Relaxed structures: Pm-3m FeNi3(100) on Pm-3n Nb3Pt(100)

2 cells of FeNi3(100) on 1 of Nb3Pt(100), with [01-1] along [010]; the film is strained by +4.1% and +4.1% in the plane and −4.5% along its normal. The learned potential PET-MAD placed the film on the substrate, for up to three pairs of terminations. DFT then relaxed up to 6 Å on each side of the interface, with the rest of the substrate held and the rest of the film rigid, and the same atoms of each slab alone.

The interface (8 Fe, 15 Nb, 24 Ni and 5 Pt atoms), relaxed in r2SCAN+rVV10:
52
Lattice="5.1591 0 0 0 5.1591 0 0 0 38.4" pbc="T T F"
Nb 5.145 2.563 6.71
Pt 5.155 5.148 7.809
Nb 2.571 1.307 7.918
Nb 2.576 3.851 7.912
Nb 0.001 2.571 9.136
Pt 2.583 2.578 10.431
Nb 1.292 5.154 10.374
Nb 3.872 5.157 10.379
Nb 0.005 2.58 11.726
Pt 0 0 12.975
Nb 2.58 1.29 12.975
Nb 2.58 3.869 12.975
Nb 5.151 2.575 14.347
Nb 1.269 0.007 15.522
Nb 3.848 0.002 15.5
Pt 2.562 2.591 15.536
Nb 5.124 2.525 17.03
Nb 2.543 3.941 18.013
Pt 5.101 5.036 17.982
Nb 2.552 1.365 18.062
Ni 1.224 2.902 19.944
Fe 3.972 2.874 19.964
Fe 1.176 0.34 20.109
Ni 3.782 0.311 20.097
Ni 2.533 4.14 21.647
Ni 2.517 1.64 21.656
Ni 5.091 1.62 21.716
Ni 5.109 4.15 21.708
Fe 1.252 0.305 23.325
Ni 3.798 0.307 23.329
Ni 1.239 2.888 23.352
Fe 3.796 2.892 23.357
Ni 2.521 1.598 25.001
Ni 5.1 1.598 25.001
Ni 2.521 4.177 25.001
Ni 5.1 4.177 25.001
Fe 1.231 0.308 26.674
Ni 3.81 0.308 26.674
Ni 1.231 2.888 26.674
Fe 3.81 2.888 26.674
Ni 2.521 1.598 28.348
Ni 5.1 1.598 28.348
Ni 2.521 4.177 28.348
Ni 5.1 4.177 28.348
Fe 1.231 0.308 30.021
Ni 3.81 0.308 30.021
Ni 1.231 2.888 30.021
Fe 3.81 2.888 30.021
Ni 2.521 1.598 31.695
Ni 5.1 1.598 31.695
Ni 2.521 4.177 31.695
Ni 5.1 4.177 31.695

The strained slab of Pm-3m FeNi3(100) alone (8 Fe and 24 Ni atoms), relaxed in r2SCAN+rVV10:
32
Lattice="5.1591 0 0 0 5.1591 0 0 0 25.6" pbc="T T F"
Fe 1.229 0.296 6.97
Ni 3.809 0.297 7.018
Ni 1.23 2.876 7.018
Fe 3.809 2.876 6.97
Ni 2.519 1.586 8.615
Ni 5.099 1.586 8.615
Ni 2.519 4.166 8.615
Ni 5.099 4.166 8.615
Fe 1.23 0.297 10.291
Ni 3.809 0.297 10.301
Ni 1.23 2.876 10.301
Fe 3.809 2.876 10.291
Ni 2.519 1.586 11.963
Ni 5.099 1.586 11.963
Ni 2.519 4.166 11.963
Ni 5.099 4.166 11.963
Fe 1.23 0.297 13.637
Ni 3.809 0.297 13.637
Ni 1.23 2.876 13.637
Fe 3.809 2.876 13.637
Ni 2.519 1.586 15.31
Ni 5.099 1.586 15.31
Ni 2.519 4.166 15.31
Ni 5.099 4.166 15.31
Fe 1.23 0.297 16.983
Ni 3.809 0.297 16.983
Ni 1.23 2.876 16.983
Fe 3.809 2.876 16.983
Ni 2.519 1.586 18.657
Ni 5.099 1.586 18.657
Ni 2.519 4.166 18.657
Ni 5.099 4.166 18.657

The interface (8 Fe, 15 Nb, 24 Ni and 5 Pt atoms), relaxed in r2SCAN+rVV10:
52
Lattice="5.1591 0 0 0 5.1591 0 0 0 38.4" pbc="T T F"
Nb 5.145 2.563 6.703
Pt 5.155 5.148 7.801
Nb 2.571 1.307 7.911
Nb 2.576 3.851 7.905
Nb 0.001 2.571 9.129
Pt 2.583 2.578 10.424
Nb 1.292 5.154 10.367
Nb 3.872 5.157 10.371
Nb 0.005 2.58 11.719
Pt 0 0 12.968
Nb 2.58 1.29 12.968
Nb 2.58 3.869 12.968
Nb 0.002 2.574 14.357
Nb 1.296 5.152 15.512
Nb 3.867 5.152 15.511
Pt 2.582 2.574 15.553
Nb 0.002 2.515 17.057
Nb 2.582 3.954 18.035
Pt 0.002 5.026 17.981
Nb 2.582 1.382 18.096
Ni 1.218 2.831 19.891
Ni 3.946 2.831 19.891
Ni 1.279 0.264 20.073
Ni 3.884 0.264 20.073
Ni 2.582 1.577 21.625
Fe 2.582 4.073 21.581
Fe 0.002 1.569 21.666
Ni 0.002 4.076 21.675
Ni 1.305 0.248 23.286
Ni 3.859 0.248 23.286
Ni 1.302 2.834 23.319
Ni 3.861 2.834 23.319
Fe 0.002 1.541 24.963
Ni 2.582 1.541 24.963
Ni 0.002 4.121 24.963
Fe 2.582 4.121 24.963
Ni 1.292 0.251 26.637
Ni 3.872 0.251 26.637
Ni 1.292 2.831 26.637
Ni 3.872 2.831 26.637
Fe 0.002 1.541 28.31
Ni 2.582 1.541 28.31
Ni 0.002 4.121 28.31
Fe 2.582 4.121 28.31
Ni 1.292 0.251 29.984
Ni 3.872 0.251 29.984
Ni 1.292 2.831 29.984
Ni 3.872 2.831 29.984
Fe 0.002 1.541 31.657
Ni 2.582 1.541 31.657
Ni 0.002 4.121 31.657
Fe 2.582 4.121 31.657

The strained slab of Pm-3m FeNi3(100) alone (8 Fe and 24 Ni atoms), relaxed in r2SCAN+rVV10:
32
Lattice="5.1591 0 0 0 5.1591 0 0 0 25.6" pbc="T T F"
Ni 1.292 0.25 7.028
Ni 3.872 0.251 7.028
Ni 1.292 2.83 7.028
Ni 3.871 2.83 7.028
Fe 0.002 1.54 8.585
Ni 2.582 1.54 8.624
Ni 0.002 4.12 8.624
Fe 2.582 4.12 8.585
Ni 1.292 0.251 10.302
Ni 3.871 0.251 10.302
Ni 1.292 2.83 10.302
Ni 3.871 2.83 10.302
Fe 0.002 1.54 11.963
Ni 2.582 1.54 11.963
Ni 0.002 4.12 11.963
Fe 2.582 4.12 11.963
Ni 1.292 0.251 13.637
Ni 3.871 0.251 13.637
Ni 1.292 2.83 13.637
Ni 3.871 2.83 13.637
Fe 0.002 1.54 15.31
Ni 2.582 1.54 15.31
Ni 0.002 4.12 15.31
Fe 2.582 4.12 15.31
Ni 1.292 0.251 16.983
Ni 3.871 0.251 16.983
Ni 1.292 2.83 16.983
Ni 3.871 2.83 16.983
Fe 0.002 1.54 18.657
Ni 2.582 1.54 18.657
Ni 0.002 4.12 18.657
Fe 2.582 4.12 18.657

The interface (8 Fe, 15 Nb, 24 Ni and 5 Pt atoms), relaxed in r2SCAN+rVV10:
52
Lattice="5.1591 0 0 0 5.1591 0 0 0 38.4" pbc="T T F"
Nb 1.264 0.015 7
Nb 3.894 0.017 7.001
Pt 2.569 2.593 7.051
Nb 5.152 2.59 8.001
Pt 5.157 0.004 9.483
Nb 2.575 1.294 9.478
Nb 2.574 3.88 9.478
Nb 5.155 2.582 10.663
Nb 1.29 0 12.01
Nb 3.869 0 12.01
Pt 2.58 2.58 12.01
Nb 5.148 2.576 13.234
Nb 2.549 1.279 14.622
Nb 2.545 3.872 14.602
Pt 5.097 5.157 14.59
Nb 5.117 2.575 15.737
Pt 2.568 2.591 17.097
Nb 1.157 5.143 17.255
Nb 3.729 5.137 17.346
Nb 0.068 2.569 18.213
Ni 2.027 3.864 19.542
Fe 2.178 1.22 19.556
Ni 4.589 1.094 19.854
Fe 4.437 3.993 19.904
Ni 0.742 2.533 21.277
Ni 3.231 2.514 21.369
Ni 0.79 5.104 21.385
Ni 3.182 5.136 21.485
Ni 4.57 1.252 23.012
Fe 4.574 3.808 23.002
Fe 1.944 1.274 23.067
Ni 1.963 3.794 23.059
Ni 0.681 2.531 24.697
Ni 3.26 2.531 24.697
Ni 0.681 5.111 24.697
Ni 3.26 5.111 24.697
Fe 1.97 1.241 26.37
Ni 4.55 1.241 26.37
Ni 1.97 3.821 26.37
Fe 4.55 3.821 26.37
Ni 0.681 2.531 28.044
Ni 3.26 2.531 28.044
Ni 0.681 5.111 28.044
Ni 3.26 5.111 28.044
Fe 1.97 1.241 29.717
Ni 4.55 1.241 29.717
Ni 1.97 3.821 29.717
Fe 4.55 3.821 29.717
Ni 0.681 2.531 31.39
Ni 3.26 2.531 31.39
Ni 0.681 5.111 31.39
Ni 3.26 5.111 31.39
